Relaxed structures from a DFT study of a Si dangling bond (backed by three O) near the interface of SiO2 on Si(001) (model 2)

They can include metastable forms and reference structures, such as a clean host or a free molecule. Learned potentials proposed many of the starting structures, and made any amorphous part.

A reaction's end (H7O84Si167, net moment 1 μB), relaxed in r2SCAN:
258
Lattice="12.1738 0 0 0 12.1738 0 0.0833 -0.0539 29.9199" pbc="T T T"
H 12.123 8.181 0.056
Si 9.068 6.95 0.207
Si 7.026 10.748 0.54
Si 4.106 5.248 0.667
O 7.851 7.935 0.66
Si 0.933 0.409 0.817
O 8.603 5.577 0.928
H 3.525 1.231 1.118
Si 10.059 3.009 1.09
O 3.863 6.799 1.056
Si 11.164 7.756 1.09
O 2.043 11.422 1.141
Si 4.911 1.76 1.219
Si 0.023 4.097 1.217
Si 10.908 11.644 1.258
Si 7.315 8.842 1.938
O 2.984 9.1 1.884
Si 6.146 0.053 2.212
Si 8.733 4.591 2.231
Si 1.132 2.335 2.297
Si 4.735 3.758 2.37
Si 3.539 7.65 2.413
Si 9.919 1.15 2.481
Si 12.053 6.068 2.462
Si 10.992 9.655 2.464
Si 2.511 10.564 2.453
Si 6.737 4.272 3.534
Si 5.586 7.999 3.505
Si 7.928 0.661 3.635
Si 9.03 9.187 3.619
Si 4.351 11.496 3.614
Si 2.955 3.004 3.68
Si 1.795 6.675 3.703
Si 10.272 5.458 3.82
Si 0.635 10.222 3.827
Si 11.646 1.812 3.874
Si 6.128 6.125 4.896
Si 3.676 1.163 4.976
Si 7.307 2.477 4.99
Si 9.637 7.349 5.044
Si 4.937 9.713 5.015
Si 8.49 10.992 5.017
Si 2.39 4.838 5.051
Si 0.047 12.106 5.129
Si 10.97 3.655 5.157
Si 1.22 8.429 5.167
Si 4.29 5.478 6.308
Si 1.893 0.562 6.418
Si 5.486 1.828 6.35
Si 9.11 3.033 6.426
Si 7.855 6.702 6.404
Si 11.499 7.886 6.432
Si 3.102 9.092 6.403
Si 6.703 10.358 6.405
Si 10.334 11.538 6.403
Si 0.616 4.269 6.486
Si 6.095 0.01 7.739
Si 4.881 3.658 7.717
Si 3.679 7.27 7.746
Si 9.737 1.192 7.762
Si 1.249 2.397 7.771
Si 8.499 4.872 7.765
Si 12.141 6.088 7.818
Si 7.278 8.529 7.769
Si 10.936 9.726 7.781
Si 2.482 10.918 7.775
Si 7.92 0.582 9.113
Si 11.583 1.776 9.119
Si 3.067 3.036 9.117
Si 6.687 4.247 9.126
Si 1.832 6.712 9.122
Si 5.464 7.915 9.133
Si 9.107 9.118 9.126
Si 0.62 10.33 9.115
Si 4.291 11.57 9.122
Si 10.317 5.459 9.155
Si 3.667 1.202 10.494
Si 7.288 2.388 10.468
Si 10.943 3.597 10.465
Si 2.441 4.872 10.458
Si 6.098 6.097 10.478
Si 9.725 7.315 10.492
Si 1.224 8.533 10.507
Si 4.87 9.755 10.493
Si 8.526 10.944 10.492
Si 12.194 12.131 10.511
Si 9.117 2.958 11.816
Si 0.6 4.247 11.79
Si 4.273 5.48 11.818
Si 6.696 10.365 11.845
Si 1.858 0.563 11.876
Si 5.484 1.789 11.869
Si 7.91 6.728 11.854
Si 11.544 7.936 11.855
Si 3.043 9.184 11.868
Si 10.363 11.501 11.872
Si 1.247 2.438 13.141
Si 8.5 4.822 13.094
Si 12.122 6.067 13.131
Si 3.687 7.333 13.143
Si 9.711 1.132 13.213
Si 4.902 3.655 13.177
Si 7.351 8.598 13.223
Si 10.979 9.719 13.325
Si 6.034 12.124 13.266
Si 2.43 10.942 13.351
Si 1.8 6.734 14.38
Si 11.598 1.791 14.453
Si 3.08 3.035 14.501
Si 6.74 4.264 14.53
Si 10.27 5.425 14.467
Si 5.517 7.956 14.513
Si 7.87 0.514 14.601
Si 9.135 9.162 14.709
Si 0.598 10.343 14.768
Si 4.267 11.497 14.752
Si 2.54 4.977 15.693
Si 10.969 3.597 15.779
Si 6.352 6.198 15.817
Si 7.398 2.441 15.854
Si 9.401 7.109 15.875
Si 12.148 0.141 16.021
Si 3.664 1.279 15.962
Si 1.157 8.344 15.974
Si 4.859 9.565 16.119
Si 8.487 10.981 16.162
O 7.867 6.649 16.439
Si 0.607 4.479 16.952
Si 4.221 6.027 17.032
Si 11.486 7.285 17.133
Si 5.563 1.982 17.198
Si 9.35 2.602 17.188
Si 10.1 0.273 17.256
Si 1.794 0.904 17.346
Si 3.209 8.218 17.292
Si 6.747 9.95 17.547
O 12.122 5.85 17.605
O 5.309 3.324 18.084
O 6.025 0.837 18.247
H 2.161 11.947 18.236
Si 1.453 2.991 18.511
O 11.337 8.087 18.532
O 9.136 3.377 18.646
Si 4.262 4.395 18.701
O 2.997 8.524 18.897
O 2.88 3.604 19.038
Si 6.019 11.6 19.022
O 9.892 10.162 19.188
O 8.836 7.836 19.423
Si 7.282 8.383 19.352
Si 10.482 11.653 19.415
O 6.254 7.113 19.496
Si 10.24 8.64 19.557
O 4.527 11.362 19.621
O 0.465 2.908 19.795
O 12.054 11.67 19.868
O 4.87 4.93 20.101
Si 8.899 3.211 20.244
O 7.059 11.695 20.268
O 7.885 1.983 20.496
Si 2.936 8.327 20.506
H 7.063 9.196 20.57
O 9.641 0.072 20.67
Si 5.377 6.36 20.654
O 2.325 0.028 20.805
H 4.812 2.038 20.777
O 1.439 7.904 20.947
Si 8.109 0.474 21.032
O 10.306 2.884 20.967
O 8.24 4.504 20.973
O 4.071 7.265 20.997
O 10.969 8.655 20.989
Si 3.652 11.271 20.974
Si 11.89 2.738 21.208
O 3.236 9.736 21.218
Si 0.749 12.092 21.183
Si 12.194 7.897 21.729
O 0.156 1.295 21.783
O 11.714 6.359 21.802
O 6.309 5.997 21.939
O 4.555 11.715 22.231
O 0.131 3.837 22.299
Si 7.342 4.791 22.306
O 0.661 10.957 22.303
H 7.919 0.365 22.48
O 6.591 3.416 22.753
Si 12.015 5.275 22.949
O 0.115 8.612 23.191
O 8.254 5.228 23.578
Si 12.224 10.19 23.569
O 1.159 5.783 23.713
Si 4.595 0.01 23.771
O 4.964 1.576 23.753
O 10.713 10.738 23.79
O 10.822 5.292 24.022
Si 6.116 2.639 24.096
O 3.138 11.916 24.423
Si 9.428 4.786 24.611
O 5.707 11.399 24.628
O 9.546 3.171 24.721
O 7.331 1.844 24.83
O 8.205 10.642 24.765
O 0.964 10.48 24.881
O 3.243 5.217 25.012
O 5.617 6.35 24.959
O 6.322 8.879 24.952
Si 9.726 11.092 25.023
O 5.495 3.741 25.091
O 9.67 0.534 25.228
Si 1.658 5.401 25.186
Si 6.727 10.392 25.347
Si 8.836 1.911 25.438
Si 4.749 5.096 25.502
Si 2.387 10.973 25.493
O 0.981 3.974 25.604
Si 6.052 7.602 25.884
O 3.319 9.707 25.878
O 9.203 5.454 26.073
O 1.284 6.618 26.193
O 10.302 10.176 26.223
O 2.92 2.452 26.555
O 7.385 7.249 26.727
O 0.456 1.553 26.813
Si 1.384 2.907 26.764
O 4.859 7.906 26.932
O 2.151 11.748 26.89
O 8.774 2.23 27.019
O 6.674 10.538 26.979
O 4.731 5.161 27.119
H 3.63 2.645 27.177
Si 8.281 6.023 27.275
Si 3.733 8.997 27.284
O 12.018 8.501 27.492
Si 1.093 7.43 27.585
Si 11.126 9.872 27.569
Si 0.902 0.229 27.671
O 7.307 4.813 27.762
O 12.002 11.209 27.849
O 2.426 8.298 27.927
O 5.432 2.917 28.08
O 1.147 3.69 28.142
Si 5.772 4.509 28.154
O 5.505 0.294 28.264
O 4.418 10.055 28.317
Si 5.834 10.867 28.355
O 9.282 0.149 28.493
Si 8.877 1.718 28.533
O 9.158 6.588 28.52
O 0.92 6.278 28.729
O 10.003 9.783 28.761
Si 5.864 1.674 29.041
O 1.27 0.743 29.166
O 7.458 1.819 29.296
Si 1.311 4.786 29.296
O 9.879 2.645 29.399
O 5.493 5.125 29.613
Si 9.391 11.091 29.582
O 2.882 4.72 29.75

A reaction's end (H7O84Si167, net moment 1 μB), relaxed in r2SCAN:
258
Lattice="12.1738 0 0 0 12.1738 0 0.0833 -0.0539 29.9199" pbc="T T T"
H 12.122 8.181 0.054
Si 9.067 6.952 0.206
Si 7.025 10.748 0.539
Si 4.106 5.248 0.665
O 7.851 7.936 0.659
Si 0.932 0.407 0.816
O 8.602 5.578 0.926
H 3.524 1.232 1.118
Si 10.057 3.008 1.083
O 3.862 6.8 1.055
Si 11.163 7.756 1.089
O 2.042 11.422 1.141
Si 4.909 1.76 1.219
Si 0.021 4.096 1.215
Si 10.907 11.642 1.256
Si 7.314 8.842 1.938
O 2.984 9.1 1.884
Si 6.145 0.054 2.212
Si 8.732 4.59 2.228
Si 1.131 2.334 2.295
Si 4.734 3.759 2.368
Si 3.538 7.649 2.413
Si 9.918 1.151 2.477
Si 12.052 6.067 2.46
Si 10.992 9.654 2.464
Si 2.511 10.564 2.453
Si 6.737 4.272 3.532
Si 5.586 7.999 3.505
Si 7.928 0.661 3.634
Si 9.03 9.187 3.619
Si 4.351 11.496 3.614
Si 2.954 3.004 3.678
Si 1.794 6.674 3.702
Si 10.271 5.457 3.818
Si 0.634 10.222 3.827
Si 11.644 1.812 3.872
Si 6.128 6.125 4.895
Si 3.675 1.163 4.975
Si 7.306 2.477 4.989
Si 9.637 7.348 5.043
Si 4.937 9.713 5.015
Si 8.49 10.992 5.016
Si 2.39 4.837 5.05
Si 0.046 12.106 5.127
Si 10.97 3.654 5.156
Si 1.22 8.428 5.167
Si 5.485 1.828 6.35
Si 4.289 5.478 6.308
Si 1.892 0.562 6.417
Si 9.11 3.033 6.425
Si 7.855 6.702 6.404
Si 11.499 7.885 6.432
Si 3.101 9.092 6.403
Si 6.703 10.358 6.404
Si 10.333 11.538 6.403
Si 0.615 4.269 6.485
Si 6.094 0.01 7.739
Si 4.881 3.658 7.716
Si 3.679 7.269 7.746
Si 9.737 1.192 7.762
Si 1.249 2.397 7.771
Si 8.499 4.871 7.765
Si 12.141 6.087 7.817
Si 7.278 8.529 7.768
Si 10.936 9.726 7.781
Si 2.482 10.918 7.774
Si 7.92 0.582 9.112
Si 11.583 1.776 9.119
Si 3.067 3.036 9.116
Si 6.687 4.247 9.126
Si 1.832 6.712 9.122
Si 5.464 7.915 9.133
Si 9.107 9.118 9.126
Si 0.62 10.33 9.115
Si 4.291 11.57 9.122
Si 10.318 5.459 9.155
Si 3.668 1.202 10.494
Si 7.288 2.388 10.468
Si 10.944 3.596 10.466
Si 2.441 4.872 10.459
Si 6.099 6.097 10.478
Si 9.726 7.314 10.492
Si 1.225 8.533 10.507
Si 4.87 9.755 10.493
Si 8.526 10.944 10.493
Si 12.194 12.132 10.512
Si 9.117 2.958 11.816
Si 0.601 4.247 11.791
Si 4.273 5.48 11.818
Si 6.696 10.366 11.845
Si 1.859 0.564 11.876
Si 5.484 1.789 11.87
Si 7.91 6.727 11.854
Si 11.544 7.936 11.855
Si 3.043 9.184 11.868
Si 10.363 11.501 11.873
Si 1.249 2.438 13.143
Si 8.5 4.822 13.095
Si 12.123 6.067 13.132
Si 3.688 7.333 13.142
Si 9.712 1.133 13.214
Si 4.902 3.655 13.179
Si 7.351 8.597 13.223
Si 10.979 9.719 13.325
Si 6.035 12.124 13.267
Si 2.43 10.942 13.351
Si 1.802 6.734 14.381
Si 11.599 1.792 14.455
Si 3.082 3.035 14.504
Si 6.741 4.264 14.531
Si 10.271 5.424 14.467
Si 5.518 7.955 14.513
Si 7.871 0.515 14.603
Si 9.136 9.162 14.708
Si 0.599 10.344 14.769
Si 4.268 11.498 14.753
Si 2.54 4.978 15.696
Si 10.971 3.598 15.781
Si 6.352 6.198 15.819
Si 7.399 2.441 15.857
Si 9.402 7.109 15.873
Si 12.149 0.141 16.023
Si 3.667 1.279 15.966
Si 1.159 8.345 15.973
Si 4.86 9.566 16.118
Si 8.488 10.981 16.164
O 7.867 6.649 16.439
Si 0.607 4.483 16.957
Si 4.221 6.027 17.035
Si 11.486 7.288 17.13
Si 5.566 1.982 17.203
Si 9.352 2.602 17.19
Si 10.101 0.272 17.259
Si 1.794 0.906 17.348
Si 3.212 8.22 17.292
Si 6.748 9.95 17.548
O 12.121 5.855 17.609
O 5.31 3.325 18.088
H 2.161 11.95 18.239
O 6.032 0.843 18.258
Si 1.453 2.994 18.514
O 11.332 8.101 18.523
O 9.138 3.377 18.648
Si 4.262 4.395 18.705
O 3.006 8.533 18.897
O 2.883 3.6 19.042
Si 6.023 11.602 19.024
O 9.884 10.168 19.202
O 8.837 7.839 19.429
Si 7.281 8.38 19.353
Si 10.484 11.655 19.42
O 6.259 7.105 19.491
Si 10.24 8.645 19.558
O 4.531 11.376 19.626
O 0.465 2.909 19.798
O 12.057 11.666 19.87
O 4.87 4.929 20.106
Si 8.901 3.213 20.246
O 7.076 11.683 20.266
O 7.879 1.983 20.487
Si 2.946 8.332 20.505
H 7.049 9.192 20.569
O 9.651 0.091 20.678
Si 5.382 6.358 20.653
O 2.326 0.03 20.806
O 1.45 7.907 20.946
Si 8.111 0.476 21.047
O 10.306 2.886 20.97
O 8.242 4.504 20.976
O 4.079 7.27 20.995
O 10.982 8.657 20.983
Si 3.655 11.277 20.977
Si 11.889 2.738 21.21
O 3.247 9.74 21.222
Si 0.751 12.092 21.185
Si 12.205 7.897 21.725
O 0.156 1.294 21.785
O 11.724 6.358 21.794
O 6.312 6 21.939
O 4.556 11.733 22.23
O 0.131 3.837 22.301
Si 7.337 4.786 22.306
O 0.663 10.957 22.306
O 6.572 3.414 22.735
H 9.048 8.262 22.813
Si 12.015 5.277 22.947
H 8.386 8.088 23.103
O 0.118 8.609 23.189
O 8.24 5.203 23.59
Si 12.224 10.187 23.569
O 1.157 5.782 23.715
Si 4.591 0.015 23.774
O 4.956 1.581 23.767
O 10.711 10.731 23.787
O 10.814 5.3 24.01
Si 6.118 2.64 24.088
O 3.132 11.912 24.419
Si 9.429 4.783 24.613
O 5.699 11.399 24.631
O 9.565 3.17 24.731
O 7.345 1.843 24.802
O 8.2 10.656 24.767
O 0.961 10.476 24.883
O 3.246 5.204 25.008
O 5.611 6.357 24.956
O 6.325 8.882 24.953
Si 9.726 11.091 25.02
O 5.514 3.746 25.09
O 9.681 0.534 25.226
Si 1.662 5.397 25.186
Si 6.724 10.397 25.348
Si 8.842 1.907 25.43
Si 4.753 5.095 25.498
Si 2.385 10.971 25.493
O 0.98 3.973 25.604
Si 6.05 7.604 25.885
O 3.318 9.705 25.879
O 9.206 5.455 26.073
O 1.294 6.616 26.194
O 10.299 10.171 26.22
O 2.919 2.45 26.554
O 7.384 7.247 26.724
O 0.455 1.552 26.812
Si 1.383 2.905 26.763
O 4.86 7.909 26.935
O 2.15 11.747 26.889
O 8.758 2.221 27.013
O 6.671 10.539 26.98
O 4.734 5.161 27.115
H 3.63 2.647 27.175
Si 8.282 6.023 27.273
Si 3.732 8.998 27.285
O 12.018 8.498 27.487
Si 1.094 7.429 27.583
Si 11.125 9.869 27.564
Si 0.9 0.226 27.669
O 7.309 4.813 27.762
O 12 11.207 27.844
O 2.425 8.298 27.929
O 5.433 2.918 28.079
O 1.146 3.689 28.141
Si 5.773 4.51 28.152
O 5.501 0.295 28.263
O 4.415 10.057 28.318
Si 5.831 10.868 28.357
O 9.281 0.147 28.49
Si 8.872 1.716 28.528
O 9.157 6.59 28.519
O 0.919 6.277 28.728
O 10.003 9.781 28.758
Si 5.862 1.674 29.041
O 1.267 0.74 29.165
O 7.456 1.817 29.296
Si 1.311 4.785 29.294
O 9.876 2.645 29.391
O 5.492 5.127 29.611
Si 9.391 11.089 29.579
O 2.882 4.72 29.748

A reaction's end (H7O84Si167, net moment 1 μB), relaxed in r2SCAN:
258
Lattice="12.1738 0 0 0 12.1738 0 0.0833 -0.0539 29.9199" pbc="T T T"
H 12.124 8.18 0.058
Si 9.07 6.954 0.214
Si 7.026 10.747 0.54
Si 4.106 5.247 0.667
O 7.851 7.935 0.666
Si 0.931 0.407 0.817
O 8.605 5.577 0.929
H 3.515 1.23 1.13
Si 10.06 3.01 1.094
O 3.859 6.798 1.056
Si 11.166 7.757 1.094
O 2.042 11.421 1.141
Si 4.9 1.758 1.225
Si 0.024 4.097 1.218
Si 10.908 11.643 1.262
Si 7.313 8.843 1.942
O 2.984 9.099 1.884
Si 6.143 0.053 2.212
Si 8.733 4.592 2.233
Si 1.131 2.334 2.297
Si 4.734 3.759 2.371
Si 3.538 7.649 2.413
Si 9.919 1.151 2.483
Si 12.054 6.067 2.464
Si 10.993 9.655 2.468
Si 2.511 10.563 2.453
Si 6.737 4.272 3.534
Si 5.585 7.998 3.505
Si 7.926 0.661 3.635
Si 9.03 9.188 3.621
Si 4.351 11.494 3.614
Si 2.954 3.004 3.681
Si 1.795 6.675 3.704
Si 10.273 5.458 3.821
Si 0.636 10.222 3.828
Si 11.646 1.812 3.875
Si 6.128 6.124 4.895
Si 3.676 1.162 4.975
Si 7.307 2.477 4.989
Si 9.637 7.349 5.044
Si 4.937 9.711 5.015
Si 8.49 10.993 5.017
Si 2.39 4.837 5.051
Si 0.048 12.106 5.129
Si 10.971 3.655 5.158
Si 1.221 8.428 5.168
Si 5.486 1.827 6.349
Si 4.29 5.476 6.308
Si 1.894 0.561 6.418
Si 9.111 3.032 6.425
Si 7.855 6.701 6.403
Si 11.5 7.885 6.431
Si 3.103 9.091 6.403
Si 6.703 10.357 6.403
Si 10.334 11.538 6.402
Si 0.616 4.269 6.486
Si 6.095 0.009 7.738
Si 4.881 3.656 7.716
Si 3.679 7.268 7.745
Si 9.739 1.191 7.761
Si 1.25 2.396 7.77
Si 8.5 4.871 7.763
Si 12.141 6.087 7.817
Si 7.279 8.528 7.767
Si 10.937 9.726 7.779
Si 2.484 10.917 7.773
Si 7.922 0.581 9.11
Si 11.585 1.775 9.117
Si 3.067 3.034 9.115
Si 6.688 4.246 9.124
Si 1.833 6.711 9.12
Si 5.465 7.913 9.131
Si 9.109 9.116 9.123
Si 0.622 10.329 9.112
Si 4.293 11.568 9.12
Si 10.318 5.458 9.153
Si 3.668 1.2 10.492
Si 7.29 2.386 10.464
Si 10.945 3.596 10.462
Si 2.442 4.871 10.455
Si 6.1 6.096 10.475
Si 9.727 7.314 10.489
Si 1.226 8.532 10.505
Si 4.871 9.753 10.489
Si 8.528 10.942 10.489
Si 12.197 12.129 10.508
Si 9.119 2.956 11.812
Si 0.602 4.246 11.787
Si 4.273 5.479 11.814
Si 6.698 10.362 11.84
Si 1.86 0.561 11.874
Si 5.486 1.787 11.864
Si 7.912 6.726 11.851
Si 11.546 7.934 11.852
Si 3.045 9.184 11.865
Si 10.366 11.497 11.867
Si 1.249 2.437 13.137
Si 8.504 4.821 13.091
Si 12.125 6.066 13.129
Si 3.688 7.332 13.138
Si 9.715 1.129 13.205
Si 4.904 3.654 13.17
Si 7.354 8.596 13.22
Si 10.981 9.716 13.322
Si 2.431 10.941 13.35
Si 6.035 12.119 13.259
Si 11.599 1.788 14.448
Si 1.803 6.736 14.377
Si 3.084 3.034 14.494
Si 6.741 4.263 14.522
Si 10.274 5.422 14.465
Si 5.518 7.954 14.508
Si 7.874 0.506 14.588
Si 9.139 9.159 14.705
Si 4.27 11.497 14.749
Si 0.599 10.34 14.767
Si 2.549 4.978 15.684
Si 7.4 2.432 15.834
Si 10.972 3.593 15.776
Si 6.355 6.198 15.812
Si 9.405 7.106 15.873
Si 12.148 0.138 16.017
Si 3.669 1.281 15.957
Si 1.158 8.342 15.976
Si 4.858 9.562 16.114
Si 8.49 10.979 16.155
O 7.87 6.647 16.434
Si 0.619 4.47 16.94
Si 4.227 6.029 17.025
Si 11.491 7.273 17.134
Si 10.098 0.275 17.249
Si 5.572 1.984 17.187
Si 9.342 2.599 17.175
Si 1.799 0.896 17.338
Si 3.21 8.216 17.293
Si 6.748 9.948 17.537
O 12.131 5.837 17.595
O 5.347 3.338 18.065
O 6.018 0.844 18.247
H 2.169 11.937 18.225
Si 1.48 2.987 18.496
O 11.342 8.051 18.547
O 9.091 3.373 18.626
Si 4.288 4.394 18.686
O 2.995 8.516 18.901
O 2.918 3.581 19.008
Si 6.018 11.598 19.006
O 9.917 10.151 19.151
O 8.835 7.842 19.43
Si 7.281 8.387 19.352
Si 10.487 11.646 19.402
O 6.255 7.116 19.495
Si 10.246 8.635 19.555
O 4.529 11.36 19.614
O 0.516 2.934 19.796
O 12.058 11.673 19.857
O 4.883 4.925 20.094
Si 8.898 3.204 20.23
O 7.066 11.687 20.243
O 7.902 1.969 20.516
Si 2.939 8.321 20.51
H 7.056 9.201 20.568
O 9.64 0.04 20.666
Si 5.383 6.355 20.653
O 2.329 0.019 20.796
O 10.334 2.891 20.893
Si 8.112 0.451 21.03
O 8.251 4.493 20.975
O 4.071 7.255 20.998
O 1.441 7.909 20.961
O 10.971 8.67 20.989
Si 3.658 11.266 20.968
Si 11.908 2.752 21.186
O 3.25 9.73 21.22
Si 0.753 12.096 21.172
Si 12.192 7.91 21.736
O 0.172 1.308 21.762
O 11.706 6.373 21.814
O 6.318 5.993 21.935
O 4.557 11.726 22.221
O 0.115 3.846 22.294
Si 7.348 4.783 22.305
O 0.652 10.971 22.302
H 7.889 0.307 22.471
O 6.588 3.413 22.746
H 9.919 1.387 22.925
Si 12.011 5.282 22.953
O 0.105 8.629 23.197
O 8.258 5.212 23.582
Si 12.219 10.208 23.572
O 1.16 5.782 23.713
Si 4.597 0.012 23.764
O 4.965 1.578 23.752
O 10.714 10.767 23.804
O 10.823 5.291 24.032
Si 6.118 2.639 24.092
O 3.14 11.917 24.418
Si 9.429 4.791 24.627
O 5.707 11.398 24.62
O 7.337 1.843 24.82
O 9.553 3.181 24.779
O 8.205 10.648 24.764
O 0.964 10.492 24.882
O 3.252 5.227 25.008
O 5.633 6.347 24.968
O 6.323 8.881 24.951
Si 9.723 11.095 25.043
O 5.5 3.74 25.089
Si 1.666 5.403 25.185
O 9.663 0.53 25.298
Si 6.726 10.395 25.344
Si 8.826 1.913 25.466
Si 4.756 5.096 25.504
Si 2.39 10.979 25.492
O 0.994 3.974 25.602
Si 6.054 7.606 25.889
O 3.318 9.709 25.877
O 9.201 5.484 26.075
O 1.289 6.617 26.194
O 10.295 10.154 26.226
O 2.926 2.453 26.563
O 7.382 7.269 26.744
O 0.461 1.554 26.81
Si 1.389 2.908 26.765
O 4.852 7.905 26.928
O 2.156 11.751 26.89
O 8.723 2.234 27.044
O 6.673 10.543 26.976
O 4.731 5.153 27.121
H 3.635 2.652 27.184
Si 8.281 6.041 27.282
Si 3.731 9 27.282
O 12.019 8.497 27.496
Si 1.096 7.429 27.586
Si 11.126 9.867 27.571
Si 0.902 0.228 27.668
O 7.31 4.827 27.765
O 12 11.209 27.837
O 2.425 8.301 27.928
O 5.451 2.917 28.085
O 1.143 3.691 28.141
Si 5.778 4.512 28.157
O 5.509 0.296 28.266
O 4.419 10.056 28.314
Si 5.835 10.869 28.355
O 9.28 0.151 28.501
O 9.163 6.598 28.527
Si 8.864 1.717 28.552
O 0.924 6.277 28.731
O 10.007 9.784 28.766
Si 5.863 1.673 29.053
O 1.265 0.74 29.165
O 7.454 1.808 29.335
Si 1.312 4.785 29.296
O 9.874 2.648 29.404
O 5.494 5.126 29.616
Si 9.392 11.091 29.587
O 2.884 4.715 29.749
